Relaxed point defects in Ge4Se3S (Pmn21)

Each is one defect in a periodic cell, named by the atoms that it adds and removes. Nearby atoms may have rearranged, and its site needn't be the most stable one. Unless it was free, the lattice is the bulk crystal's, which may come from another functional.

Ru in place of one Ge atom (Ge31RuS8Se24, charge +2, atomic moments summing to 1.6 μB), relaxed in HSE06:
64
Lattice="0 11.4668 0 -11.241 5.7334 0 0 5.7334 11.4569" pbc="T T T"
Ge -11.135 7.068 0.034
Ge -11.07 12.597 0.015
Ge -2.936 4.043 0.093
Ge -3.13 9.82 0.077
Ge -8.663 15.781 0.054
Ge -5.504 6.938 0.19
Ge -5.524 12.754 0.202
Se -8.513 10.048 2.315
S -5.427 6.947 2.629
Se -11.086 7.131 2.605
Se -2.981 9.853 2.59
S -5.426 12.71 2.628
Se -11.11 12.839 2.57
Se -8.561 15.752 2.616
Se -2.909 4.121 2.667
Ge -8.563 7.484 2.807
Ge -8.588 13.116 2.822
Ge -5.499 4.527 2.917
Ge -3.033 7.271 2.889
Ge -11.083 10.276 2.905
Ge -5.556 10.29 2.889
Ge -3.014 13.006 2.916
Ge -11.134 16.039 3
Se -8.555 7.362 5.412
S -10.977 10.275 5.353
Se -8.567 13.105 5.42
Se -2.968 7.195 5.498
Se -5.481 10.12 5.516
Se -2.965 12.933 5.516
Se -5.483 15.858 5.526
S -10.973 16.019 5.473
Ge -11.111 12.681 5.696
Ge -8.597 15.655 5.694
Ge -2.942 9.792 5.778
Ge -8.586 9.913 5.763
Ge -2.955 15.534 5.813
Ge -11.111 18.433 5.766
Ge -5.501 6.984 5.906
Ge -5.495 12.701 5.936
Se -11.049 12.761 8.337
S -5.406 6.969 8.383
Se -8.6 9.838 8.374
Se -2.898 9.819 8.375
S -5.398 12.638 8.396
Se -3.068 15.558 8.408
Se -11.093 18.45 8.373
Ge -8.574 18.746 8.542
Ge -2.994 7.243 8.623
Ge -5.466 10.227 8.624
Ge -8.534 13.045 8.61
Ge -3.027 12.999 8.648
Se -8.54 15.62 8.635
Ge -5.607 16.044 8.636
Ge -11.151 10.242 8.756
Ge -11.135 15.928 8.794
Se -2.95 7.161 11.246
Se -2.962 12.988 11.249
Se -8.53 13.263 11.182
S -10.819 15.917 11.222
Se -5.876 15.889 11.238
Se -8.479 18.485 11.19
S -11.029 21.807 11.235
Se -5.456 10.086 11.269
Ru -8.496 15.804 11.263

Ru in place of one Ge atom (Ge31RuS8Se24, charge +1, atomic moments summing to 0.9 μB), relaxed in HSE06:
64
Lattice="0 11.4668 0 -11.241 5.7334 0 0 5.7334 11.4569" pbc="T T T"
Ge -8.691 4.554 0.012
Ge -11.167 7.106 0
Ge -2.945 3.995 0.084
Ge -3.147 9.769 0.071
Ge -5.504 6.907 0.17
Ge -5.549 12.715 0.193
Se -8.5 10.083 2.322
S -5.445 6.913 2.631
Se -11.116 7.185 2.59
Se -2.986 9.821 2.596
S -5.446 12.667 2.636
Se -11.115 12.896 2.561
Se -8.56 15.827 2.623
Se -2.916 4.092 2.66
Ge -8.591 7.524 2.795
Ge -8.599 13.16 2.767
Ge -5.498 4.5 2.907
Ge -3.054 7.241 2.886
Ge -11.058 10.338 2.884
Ge -5.552 10.254 2.9
Ge -3.038 12.981 2.91
Ge -11.137 16.096 2.965
S -10.971 10.312 5.35
Se -8.557 7.411 5.399
Se -8.563 13.145 5.363
S -10.996 16.058 5.431
Se -2.96 7.171 5.501
Se -5.49 10.089 5.526
Se -2.965 12.908 5.521
Se -5.487 15.826 5.513
Ge -8.615 15.696 5.593
Ge -11.104 12.713 5.676
Ge -2.952 9.766 5.781
Ge -8.582 9.944 5.8
Ge -2.961 15.51 5.817
Ge -11.107 18.464 5.753
Ge -5.489 6.959 5.907
Ge -5.489 12.679 5.947
Se -11.053 12.751 8.316
Se -11.073 18.437 8.347
Se -8.57 9.825 8.421
Se -2.883 9.805 8.375
S -5.385 12.618 8.408
Se -3.026 15.548 8.414
S -5.397 18.413 8.383
Ge -2.992 7.224 8.632
Ge -5.455 10.198 8.63
Ge -8.533 13.008 8.591
Ge -5.573 16.007 8.636
Ge -8.561 18.713 8.576
Ge -3.012 12.977 8.659
Se -8.527 15.585 8.702
Ge -11.135 10.239 8.755
Ge -11.103 15.93 8.844
Se -8.514 13.092 11.179
Se -5.818 15.826 11.245
Se -8.491 18.374 11.179
S -11.06 21.848 11.228
Se -5.462 10.042 11.261
Se -2.936 12.928 11.26
Ru -8.529 15.796 11.267
S -10.848 15.973 11.263
Se -2.946 18.591 11.253
Ge -11.087 18.422 11.439

Ru in place of one Ge atom (Ge31RuS8Se24), relaxed in HSE06:
64
Lattice="0 11.4668 0 -11.241 5.7334 0 0 5.7334 11.4569" pbc="T T T"
Ge -8.67 4.541 0.038
Ge -11.138 7.127 0.005
Ge -2.94 4 0.078
Ge -3.147 9.783 0.075
Ge -5.509 6.918 0.166
Ge -5.54 12.702 0.186
Se -8.503 10.086 2.365
Se -2.935 4.083 2.644
S -5.442 6.917 2.625
Se -11.111 7.174 2.596
Se -2.975 9.813 2.6
S -5.456 12.66 2.63
Se -11.113 12.887 2.566
Se -8.568 15.814 2.592
Ge -8.588 7.542 2.81
Ge -8.607 13.174 2.782
Ge -5.504 4.499 2.901
Ge -3.048 7.246 2.884
Ge -5.562 10.246 2.893
Ge -11.05 10.331 2.896
Ge -3.048 12.978 2.897
Ge -11.11 16.087 2.997
Se -8.551 7.418 5.408
S -10.965 10.318 5.376
Se -8.557 13.166 5.399
Se -2.955 7.176 5.494
Se -5.495 10.093 5.519
Se -2.959 12.916 5.511
Se -5.485 15.83 5.506
S -10.971 16.073 5.462
Ge -11.096 12.716 5.698
Ge -2.96 9.778 5.785
Ge -8.582 9.955 5.817
Ge -2.956 15.517 5.819
Ge -8.593 15.711 5.819
Ge -11.096 18.476 5.768
Ge -5.487 6.969 5.904
Ge -5.489 12.689 5.934
Se -11.078 12.735 8.32
Se -8.579 9.818 8.42
Se -2.955 9.805 8.362
S -5.394 12.651 8.392
Se -2.998 15.557 8.409
S -5.411 18.406 8.368
Se -11.065 18.453 8.354
Ge -3.017 7.234 8.631
Ge -5.502 10.217 8.63
Ge -8.563 13.003 8.604
Se -8.588 15.571 8.603
Ge -5.559 15.986 8.613
Ge -8.562 18.712 8.605
Ge -3.018 12.983 8.652
Ge -11.137 10.226 8.773
Ge -11.152 15.917 8.819
Se -2.94 7.13 11.246
Se -8.507 13.139 11.177
Se -5.791 15.836 11.212
S -10.8 15.992 11.223
Se -8.479 18.388 11.201
S -11.043 21.867 11.235
Se -5.461 10.055 11.253
Se -2.943 12.935 11.253
Ru -8.469 15.801 11.328
Ge -11.073 18.4 11.438

Ru in place of one Ge atom (Ge31RuS8Se24, charge -2), loosely relaxed in HSE06:
64
Lattice="0 11.4668 0 -11.241 5.7334 0 0 5.7334 11.4569" pbc="T T T"
Se -5.328 10.242 0.21
Se -3.042 7.417 0.432
Se -3.168 13.132 0.381
Se -5.503 4.549 0.525
Ge -5.53 7.665 0.589
Ge -2.988 4.845 0.748
Ge -2.907 10.636 0.811
Ge -5.513 13.57 0.99
Ru -7.009 11.675 1.275
Se -10.873 6.644 1.858
Se -11.031 12.301 1.862
Se -8.783 15.277 1.947
Se -8.486 9.597 1.998
Ge -8.382 6.925 2.098
Ge -11.017 9.8 2.209
Ge -8.723 12.908 2.307
Ge -11.201 15.618 2.369
S -5.289 7.744 3.193
Se -3.456 10.791 3.237
S -4.97 13.977 3.192
Se -2.917 5.056 3.361
Ge -5.81 11.711 3.398
Ge -5.453 5.296 3.467
Ge -3.021 8.001 3.582
Ge -2.652 13.761 3.59
Se -8.611 6.874 4.678
Ge -8.411 9.437 4.689
S -10.81 9.704 4.682
Se -8.94 12.643 4.739
S -10.931 15.598 4.811
Ge -0.128 6.263 5.128
Ge -11.084 17.957 5.141
Ge -8.593 15.145 5.23
Ge -5.882 12.668 5.824
Se -3.336 13.346 5.981
Se -5.37 16.319 6.097
Se -3.115 7.686 6.157
Ge -2.946 15.843 6.443
Se -5.401 10.395 6.547
Ge -5.601 7.32 6.603
Ge -2.879 10.167 6.694
Se -10.922 12.035 7.653
Se -8.836 14.908 7.74
Se -10.825 17.83 7.698
Se -8.743 9.176 7.778
Ge -8.437 12.408 7.959
Ge -8.345 18.141 8.082
Ge -11.215 20.992 8.132
Ge -0.064 9.603 8.216
Se -3.154 15.753 8.992
S -5.247 18.641 9.027
Ge -5.756 10.671 9.116
Ge -5.63 16.224 9.095
Se -3.265 10.042 9.228
S -5.315 13.011 9.19
Ge -2.921 7.507 9.294
Ge -3.008 13.182 9.288
Se -8.561 12.286 10.466
S -11.062 15.368 10.535
Ge -8.508 20.975 10.516
S -10.929 21.12 10.546
Se -8.533 18.072 10.631
Ge -11.036 12.1 10.719
Ge -11.032 17.701 10.71

Ru in place of one Ge atom (Ge31RuS8Se24, charge -3, atomic moments summing to 0.7 μB), relaxed in HSE06:
64
Lattice="0 11.4668 0 -11.241 5.7334 0 0 5.7334 11.4569" pbc="T T T"
Ge -3.094 9.913 0.036
Ge -2.884 4.061 0.098
Ge -10.871 12.554 0.077
Se -8.387 12.964 0.055
Ge -5.455 6.969 0.154
Ge -5.529 12.707 0.267
Se -11.068 7.06 2.51
S -5.397 6.977 2.646
Se -8.507 15.676 2.648
Se -2.906 4.143 2.697
Se -2.913 9.911 2.66
S -5.422 12.719 2.727
Se -11.106 12.795 2.713
Ge -8.573 7.381 2.772
Ge -8.574 13.045 2.835
Ge -3.01 7.354 2.9
Se -8.457 9.966 2.893
Ge -11.038 10.223 2.937
Ge -5.524 10.284 2.93
Ge -11.074 15.954 2.868
Ge -5.507 4.567 3.007
Ge -3.026 13.059 2.971
S -11.06 15.941 5.318
Se -8.572 7.228 5.427
S -11.042 10.166 5.407
Se -2.943 7.322 5.515
Ge -8.601 9.847 5.532
Se -8.585 12.992 5.483
Ge -8.644 15.612 5.51
Se -5.511 10.216 5.609
Se -2.988 13.058 5.572
Se -5.509 15.989 5.606
Ge -11.187 18.39 5.555
Ge -11.089 12.584 5.74
Ge -2.962 9.96 5.834
Ge -5.477 7.164 5.912
Ge -2.979 15.7 5.934
Ge -5.531 12.823 6.04
Se -0.072 12.756 8.061
Se -8.557 15.044 8.128
S -5.409 7.364 8.316
Ge -8.821 18.57 8.304
Se -2.885 9.948 8.394
Se -11.098 12.525 8.352
S -5.413 12.757 8.43
Se -8.521 9.587 8.528
Se -2.93 15.717 8.464
Ge -3.039 7.339 8.625
Ge -5.47 10.206 8.619
Ge -8.566 12.511 8.649
Ge -3.05 13.155 8.657
Ge -0.036 15.736 8.726
Ge -6.377 16.444 8.913
Ge -10.844 15.964 8.991
Ru -8.642 16.861 9.88
Se -8.487 12.79 11.15
Ge -8.622 10.031 11.232
S -11.091 21.676 11.182
Se -2.934 7.205 11.276
Se -5.39 10.113 11.294
Ge -11.032 12.652 11.333
Se -2.927 13.017 11.261
S -10.381 15.983 11.385
Se -5.638 15.866 11.451

Ru in place of one Ge atom (Ge31RuS8Se24, charge -4), loosely relaxed in HSE06:
64
Lattice="0 11.4668 0 -11.241 5.7334 0 0 5.7334 11.4569" pbc="T T T"
S -10.63 10.298 0.006
Ge -10.853 12.632 0.041
Ge -2.899 4.037 0.081
Ge -3.07 9.881 0.07
Se -5.617 10.059 0.089
Se -8.337 12.931 0.128
Ge -5.449 6.939 0.158
Ge -5.561 12.653 0.259
Se -11.089 7.122 2.423
Ge -8.593 7.436 2.644
Se -2.889 4.142 2.689
S -5.402 6.972 2.652
Se -2.892 9.902 2.685
S -5.422 12.714 2.716
Se -11.105 12.876 2.693
Se -8.481 15.757 2.739
Se -8.452 10.086 2.849
Ge -11.041 10.29 2.837
Ge -8.561 13.086 2.833
Ge -11.054 16.011 2.843
Ge -3.017 7.342 2.917
Ge -5.524 10.278 2.932
Ge -5.514 4.563 3.01
Ge -3.026 13.062 2.974
Se -8.602 7.294 5.172
S -11.082 16.005 5.279
Ge -8.617 9.868 5.45
S -11.047 10.211 5.354
Se -2.985 7.324 5.531
Se -8.608 13.068 5.496
Ge -8.651 15.689 5.51
Ge -11.19 18.444 5.518
Se -5.506 10.221 5.636
Se -3.008 13.074 5.592
Se -5.513 15.992 5.603
Ge -11.097 12.607 5.72
Ge -2.97 9.943 5.879
Ge -5.524 7.163 5.965
Ge -2.976 15.694 5.965
Ge -5.547 12.808 6.098
Se -11.232 18.448 8.011
Se -8.564 15.03 8.191
Se -11.086 12.502 8.313
Ge -8.638 18.36 8.276
S -5.403 7.352 8.352
Se -2.889 9.911 8.433
S -5.368 12.732 8.477
Se -2.923 15.673 8.488
Se -8.499 9.515 8.629
Ge -5.497 10.174 8.631
Ge -8.541 12.47 8.566
Ge -3.044 7.307 8.654
Ge -2.984 13.109 8.672
Ge -11.206 21.436 8.711
Ge -10.842 15.999 9.002
Ge -6.47 16.404 9.032
Ru -8.693 16.786 10.028
Se -8.465 12.762 11.055
Ge -8.611 10.047 11.191
S -11.111 21.716 11.163
Se -2.907 7.17 11.299
Se -5.419 10.08 11.314
Ge -11.04 12.671 11.264
Se -2.885 12.966 11.293

Ru in place of one Ge atom (Ge31RuS8Se24, charge -1, atomic moments summing to 0.8 μB), loosely relaxed in HSE06:
64
Lattice="0 11.4668 0 -11.241 5.7334 0 0 5.7334 11.4569" pbc="T T T"
Se -3.139 6.234 0.443
Se -5.329 9.131 0.442
Se -3.413 11.997 0.426
Se -5.345 3.463 0.466
Ru -8.3 12.155 0.46
Ge -2.834 3.638 0.731
Ge -2.859 9.474 0.718
Ge -5.657 6.577 0.796
Ge -5.976 12.415 0.864
Se -10.887 7.636 1.88
Se -8.758 16.16 1.857
Se -0.05 7.658 1.977
Ge -8.846 13.707 2.116
Ge -8.428 7.984 2.192
Se -8.829 10.508 2.185
Ge -11.216 16.612 2.335
Ge -0.122 5.115 2.448
S -5.324 6.437 3.231
Se -3.159 3.537 3.277
Se -3.159 9.279 3.276
S -5.372 12.158 3.261
Ge -2.994 6.737 3.532
Ge -3.025 12.465 3.501
Ge -5.621 9.741 3.575
Ge -5.638 15.482 3.563
Se -8.645 13.53 4.567
Se -8.668 7.824 4.769
S -10.835 16.58 4.757
S -10.919 10.86 4.857
Ge -8.513 10.893 4.852
Ge -8.459 16.652 5.01
Ge -11.14 13.29 5.08
Ge -11.164 18.984 5.069
Se -3.132 6.592 6.1
Se -5.322 9.491 6.135
Se -3.174 12.314 6.078
Se -5.294 15.227 6.118
Ge -2.833 9.091 6.526
Ge -2.8 14.801 6.498
Ge -5.598 6.233 6.647
Ge -5.638 11.967 6.642
Se -10.849 13.463 7.591
Se -8.531 16.402 7.564
Se -10.929 19.153 7.592
Se -8.682 10.643 7.697
Ge -8.43 19.592 7.851
Ge -8.334 13.818 7.985
Ge -11.16 10.961 8.069
Ge -10.897 16.685 8.358
S -5.255 17.463 9.034
Se -3.186 8.879 9.078
S -5.258 11.773 9.061
Se -3.118 14.61 9.059
Ge -5.571 15.046 9.339
Ge -2.946 6.35 9.397
Ge -5.636 9.377 9.367
Ge -2.909 12.07 9.363
Se -8.825 19.717 10.391
S -10.9 11.056 10.49
Se -8.61 13.766 10.466
Ge -8.516 10.887 10.658
S -10.235 16.831 10.682
Ge -11.062 13.473 10.75
Ge -11.228 18.967 10.801

Co in place of one Ge atom (CoGe31S8Se24, charge +1, atomic moments summing to 2 μB), relaxed in r2SCAN:
64
Lattice="0 11.4668 0 -11.241 5.7334 0 0 5.7334 11.4569" pbc="T T T"
Ge -11.133 6.878 0.005
Ge -8.696 9.918 0.025
Ge -2.811 4.144 0.067
Ge -2.969 9.879 0.063
Ge -5.515 7.002 0.207
Ge -5.502 12.769 0.211
Se -9.03 9.859 2.548
Se -11.137 12.721 2.583
Se -8.436 15.618 2.617
Se -11.131 18.424 2.618
Se -2.472 4.168 2.65
S -5.442 6.922 2.655
Se -3.017 9.879 2.65
S -5.36 12.793 2.664
Ge -5.63 4.517 2.929
Ge -8.624 7.35 2.86
Ge -3.013 7.267 2.919
Ge -8.58 13.004 2.875
Ge -2.898 13.079 2.922
Ge -5.562 10.401 2.951
Ge -11.177 15.899 3.026
Co -0.076 4.644 3.179
Se -8.533 7.275 5.423
Se -8.541 12.986 5.423
S -11.065 15.965 5.434
Se -2.919 7.241 5.493
S -11.15 10.199 5.484
Se -5.503 10.19 5.531
Se -2.897 12.994 5.502
Se -5.542 15.899 5.494
Ge -8.641 9.905 5.731
Ge -8.558 15.651 5.738
Ge -11.125 18.403 5.694
Ge -2.895 9.873 5.804
Ge -11.157 12.604 5.751
Ge -2.857 15.623 5.789
Ge -5.525 7.015 5.907
Ge -5.501 12.763 5.949
Se -8.453 9.912 8.291
Se -11.128 12.756 8.34
Se -8.454 15.652 8.318
Se -11.099 18.523 8.298
S -5.424 6.983 8.361
Se -2.827 9.881 8.366
S -5.417 12.723 8.385
Se -2.819 15.627 8.36
Ge -2.98 13.042 8.645
Ge -8.581 13.073 8.589
Ge -5.574 16.04 8.647
Ge -8.554 18.808 8.575
Ge -2.986 7.302 8.651
Ge -11.177 10.207 8.721
Ge -5.539 10.303 8.663
Ge -11.174 15.979 8.651
S -11.102 15.998 11.08
Se -8.533 18.763 11.147
Se -2.92 7.245 11.242
Se -8.557 13.011 11.157
Se -2.93 12.985 11.232
Se -5.532 15.909 11.241
S -11.028 21.678 11.175
Se -5.455 10.155 11.281
Ge -11.145 18.433 11.438
Ge -8.549 21.371 11.444

Co in place of one Ge atom (CoGe31S8Se24, charge +3, atomic moments summing to 2 μB), relaxed in r2SCAN:
64
Lattice="0 11.4668 0 -11.241 5.7334 0 0 5.7334 11.4569" pbc="T T T"
Ge -8.726 9.906 0.019
Ge -2.83 4.175 0.078
Ge -2.977 9.906 0.057
Ge -5.526 6.991 0.21
Ge -5.509 12.762 0.21
Se -2.462 4.158 2.645
S -5.418 6.921 2.646
Se -9.017 9.86 2.556
Se -2.967 9.875 2.641
Se -11.13 12.723 2.583
S -5.352 12.78 2.648
Se -8.421 15.612 2.611
Se -11.14 18.412 2.624
Ge -5.62 4.521 2.937
Ge -8.636 7.346 2.856
Ge -2.986 7.26 2.917
Ge -5.538 10.393 2.946
Ge -8.568 13.011 2.874
Ge -2.888 13.057 2.924
Ge -11.157 15.891 3.042
Co -0.064 4.65 3.182
Se -8.545 7.274 5.423
Se -8.532 12.981 5.433
Se -2.906 7.245 5.489
S -11.12 10.199 5.477
Se -5.474 10.205 5.542
Se -2.906 12.999 5.503
Se -5.521 15.914 5.516
S -11.049 15.966 5.468
Ge -8.612 9.898 5.721
Ge -11.143 12.598 5.745
Ge -8.547 15.632 5.738
Ge -11.143 18.404 5.698
Ge -2.861 9.874 5.802
Ge -2.854 15.615 5.783
Ge -5.511 7.022 5.906
Ge -5.504 12.765 5.951
Se -8.447 9.917 8.296
Se -8.468 15.657 8.332
Se -11.104 18.555 8.312
S -5.413 7.006 8.366
Se -2.818 9.878 8.382
S -5.418 12.738 8.385
Se -11.125 12.784 8.358
Se -2.81 15.622 8.366
Ge -5.583 10.309 8.649
Ge -2.992 13.048 8.649
Ge -8.579 13.079 8.599
Ge -5.598 16.053 8.644
Ge -8.553 18.818 8.58
Ge -2.98 7.3 8.651
Ge -11.207 10.206 8.705
Ge -11.223 16.001 8.652
S -11.148 15.979 11.072
Se -8.534 18.745 11.143
Se -2.918 7.252 11.219
Se -8.56 12.992 11.154
Se -2.934 12.982 11.216
Se -5.554 15.917 11.243
S -11.078 21.654 11.155
Se -5.497 10.16 11.269
Ge -11.151 18.411 11.429
Ge -8.563 21.368 11.442
Ge -11.139 12.575 11.454

Co in place of one Ge atom (CoGe31S8Se24, charge -1, atomic moments summing to 1.9 μB), relaxed in r2SCAN:
64
Lattice="0 11.4668 0 -11.241 5.7334 0 0 5.7334 11.4569" pbc="T T T"
Se -8.747 8.334 0.445
Se -8.709 14.081 0.403
S -10.862 17.018 0.423
S -10.8 11.257 0.509
Ge -8.528 5.163 0.682
Ge -11.203 7.955 0.758
Ge -8.444 10.867 0.761
Ge -11.143 13.637 0.76
S -5.273 6.312 1.925
Se -3.078 9.211 1.941
S -5.219 12.101 1.937
Se -2.985 3.489 1.983
Ge -2.923 6.669 2.137
Ge -2.862 12.359 2.244
Ge -5.497 15.36 2.229
Ge -5.627 9.699 2.294
Se -8.684 16.718 3.223
Se -11.127 8.116 3.282
Se -8.44 10.883 3.257
Se -10.896 13.695 3.28
Ge -8.616 7.859 3.524
Ge -8.362 13.371 3.552
Ge -11.17 16.325 3.618
Co -1.138 4.359 4.272
Se -2.945 6.454 4.698
Se -5.234 9.417 4.805
Se -3.116 12.224 4.797
Se -5.314 15.167 4.798
Ge -2.688 9.012 5.115
Ge -5.465 6.223 5.201
Ge -2.892 14.676 5.227
Ge -5.61 11.908 5.27
Se -8.765 7.833 6.084
S -11.074 10.75 6.084
Se -8.702 13.492 6.128
S -10.872 16.416 6.068
Ge -8.74 10.404 6.244
Ge -11.189 13.102 6.336
Ge -8.539 16.051 6.373
Ge -11.193 18.823 6.374
Se -3.066 9.085 7.648
S -5.24 17.695 7.627
S -5.291 11.938 7.683
Se -3.12 14.792 7.697
Ge -2.904 6.574 7.976
Ge -5.56 9.547 7.995
Ge -2.945 12.273 7.998
Ge -5.598 15.326 8.019
Se -8.766 10.543 8.878
Se -10.983 13.401 8.92
Se -8.73 16.248 8.932
Se -10.965 19.104 8.953
Ge -8.504 13.764 9.344
Ge -8.48 19.549 9.306
Ge -11.235 10.958 9.46
Ge -11.205 16.68 9.578
Se -5.282 9.499 10.546
Se -3.079 12.327 10.537
Se -5.324 15.251 10.547
Se -3.081 18.069 10.526
Ge -2.716 9.126 10.873
Ge -2.784 14.877 10.874
Ge -5.612 12.015 10.97
Ge -5.619 17.785 10.996

Co in place of one Ge atom (CoGe31S8Se24, charge -3), relaxed in r2SCAN:
64
Lattice="0 11.4668 0 -11.241 5.7334 0 0 5.7334 11.4569" pbc="T T T"
Ge -5.737 7.101 0.121
Ge -5.697 12.662 0.086
Ge -2.362 10.296 0.203
Ge -9.199 16.219 0.316
Co -0.184 11.505 0.573
Se -0.002 1.439 2.537
S -5.505 12.742 2.531
Se -2.897 4.261 2.584
S -5.544 7.059 2.585
Se -8.497 10.025 2.624
Ge -0.019 10.395 2.585
Se -11.142 12.9 2.611
Ge -2.996 13.177 2.722
Ge -8.729 7.453 2.793
Se -2.905 9.971 2.843
Ge -5.604 4.632 2.895
Ge -3.092 7.405 2.868
Ge -11.126 10.355 2.881
Ge -5.56 10.353 2.87
Ge -8.59 13.244 2.853
Se -8.468 15.806 2.928
S -11.017 10.323 5.335
Se -8.618 7.338 5.391
Se -2.983 13.031 5.37
Se -8.542 13.078 5.443
Se -2.988 7.314 5.481
Se -5.513 10.202 5.512
Se -5.487 15.949 5.52
Ge -8.574 9.948 5.718
Ge -11.11 12.756 5.676
Ge -2.909 9.9 5.822
Ge -2.925 15.604 5.759
Ge -8.684 15.7 5.778
S -11.074 15.933 5.785
Ge -11.142 18.294 5.826
Ge -5.507 12.749 5.925
Ge -5.494 7.019 6.08
Se -8.41 9.844 8.348
Se -11.048 12.708 8.313
Se -2.867 15.459 8.349
Ge -0.048 4.422 8.356
S -5.363 12.631 8.394
Se -2.783 9.732 8.46
Se -8.431 15.536 8.496
S -5.255 18.353 8.503
Se -10.965 18.479 8.47
Ge -5.616 10.218 8.675
Ge -2.92 12.878 8.672
Ge -8.503 12.988 8.675
Ge -11.129 15.894 8.728
Ge -8.411 18.75 8.668
Ge -2.715 7.191 8.764
Ge -5.558 15.969 8.76
S -0.062 15.542 10.669
Se -2.801 12.723 11.221
Se -8.451 12.944 11.227
S -11.096 15.957 11.248
Se -8.302 18.596 11.226
Se -2.247 7.05 11.297
Se -5.67 10.212 11.254
Se -5.527 15.865 11.304
Ge -3.081 10.166 11.429
Ge -0.001 12.593 11.418
Ge -8.58 15.897 11.425

Co in place of one Ge atom (CoGe31S8Se24, charge -2, atomic moments summing to 1.1 μB), loosely relaxed in r2SCAN:
64
Lattice="0 11.4668 0 -11.241 5.7334 0 0 5.7334 11.4569" pbc="T T T"
Ge -5.5 6.947 0.095
Ge -5.547 12.702 0.116
Ge -11.003 12.618 0.273
Co -9.76 10.595 0.523
Se -2.834 4.159 2.518
Se -8.435 10.123 2.542
S -5.409 12.708 2.549
S -5.401 6.971 2.554
Se -2.86 9.896 2.564
Ge -10.965 10.501 2.635
Se -11.094 7.239 2.652
Se -8.442 15.852 2.65
Ge -5.494 4.56 2.824
Ge -2.982 7.333 2.829
Ge -5.52 10.302 2.822
Se -11.079 13.09 2.847
Ge -2.955 13.081 2.804
Ge -8.586 7.565 2.859
Ge -8.546 13.268 2.912
Ge -11.056 16.12 2.98
Se -2.919 7.24 5.418
Se -5.448 10.158 5.441
Se -2.9 12.986 5.405
Se -5.43 15.881 5.442
S -10.984 16.05 5.418
Se -8.531 7.378 5.466
Se -8.5 13.117 5.5
S -10.969 10.245 5.646
Ge -2.89 9.855 5.711
Ge -11.073 12.592 5.83
Ge -2.832 15.574 5.753
Ge -8.536 15.702 5.82
Ge -11.081 18.46 5.799
Ge -5.487 6.992 5.864
Ge -8.614 9.941 5.902
Ge -5.479 12.73 5.867
S -5.388 6.911 8.316
Se -2.865 9.814 8.299
S -5.396 12.66 8.319
Se -2.85 15.553 8.319
Se -8.456 15.534 8.418
Se -11.084 18.332 8.434
Se -8.487 9.734 8.514
Se -11.06 12.647 8.49
Ge -2.967 7.232 8.59
Ge -5.585 10.24 8.622
Ge -2.959 12.983 8.618
Ge -11.213 15.717 8.582
Ge -5.553 15.952 8.606
Ge -8.534 12.965 8.705
Ge -8.579 18.561 8.767
Ge -11.142 21.542 8.825
S -0.127 9.669 10.9
Se -2.884 7.168 11.165
Se -5.558 10.118 11.167
Se -2.894 12.927 11.177
Se -5.537 15.837 11.185
S -11.085 21.634 11.246
Se -8.488 12.827 11.26
Se -8.462 18.383 11.338
Ge -2.856 9.852 11.402
Ge -8.649 10.206 11.447
Ge -11.151 12.741 11.438
Ge -2.965 15.627 11.451

Co in place of one Ge atom (CoGe31S8Se24, atomic moments summing to 2.7 μB), loosely relaxed in r2SCAN:
64
Lattice="0 11.4668 0 -11.241 5.7334 0 0 5.7334 11.4569" pbc="T T T"
Ge -8.685 9.87 0.011
Ge -2.914 9.921 0.046
Ge -11.096 12.721 0.022
Ge -2.852 4.16 0.066
Co -0.094 0.922 0.203
Ge -5.53 6.979 0.201
Ge -5.565 12.707 0.152
Se -2.842 4.189 2.629
Se -11.209 7.041 2.61
S -5.411 6.981 2.626
Se -8.489 9.918 2.585
Se -2.865 9.923 2.62
S -5.47 12.704 2.561
Se -11.102 12.77 2.585
Se -8.497 15.695 2.584
Ge -8.647 7.34 2.844
Ge -5.55 4.564 2.908
Ge -2.982 7.333 2.909
Ge -5.576 10.297 2.9
Ge -8.561 13.118 2.859
Ge -2.975 13.079 2.872
Ge -11.163 10.221 2.989
Ge -11.202 15.98 3.033
Se -8.567 7.282 5.426
S -11.056 10.252 5.42
Se -8.54 13.02 5.446
Se -2.93 7.262 5.497
Se -5.514 10.161 5.501
Se -2.94 12.991 5.466
Se -5.492 15.911 5.512
S -11.058 15.983 5.482
Ge -8.582 9.909 5.725
Ge -11.143 12.682 5.698
Ge -2.91 9.882 5.796
Ge -8.57 15.639 5.756
Ge -2.902 15.593 5.787
Ge -11.136 18.408 5.758
Ge -5.52 12.744 5.911
Ge -5.487 7.023 5.975
Se -8.438 9.912 8.318
Se -11.157 12.737 8.273
Se -8.463 15.633 8.337
S -5.356 6.982 8.424
Se -2.809 9.888 8.366
S -5.443 12.701 8.361
Se -2.834 15.606 8.368
Se -11.069 18.505 8.36
Ge -2.864 7.312 8.643
Ge -5.562 10.282 8.648
Ge -3.016 13.022 8.634
Ge -8.651 13.057 8.649
Ge -5.546 16.046 8.645
Ge -8.51 18.813 8.604
Ge -11.205 10.174 8.707
Ge -11.168 15.977 8.745
S -11.12 21.629 11.122
Se -2.521 7.243 11.231
Se -5.466 10.129 11.24
Se -2.987 12.973 11.247
Se -9.042 13.059 11.155
Se -5.53 15.892 11.249
S -11.095 16.037 11.208
Se -8.42 18.765 11.209
Ge -8.623 21.432 11.452
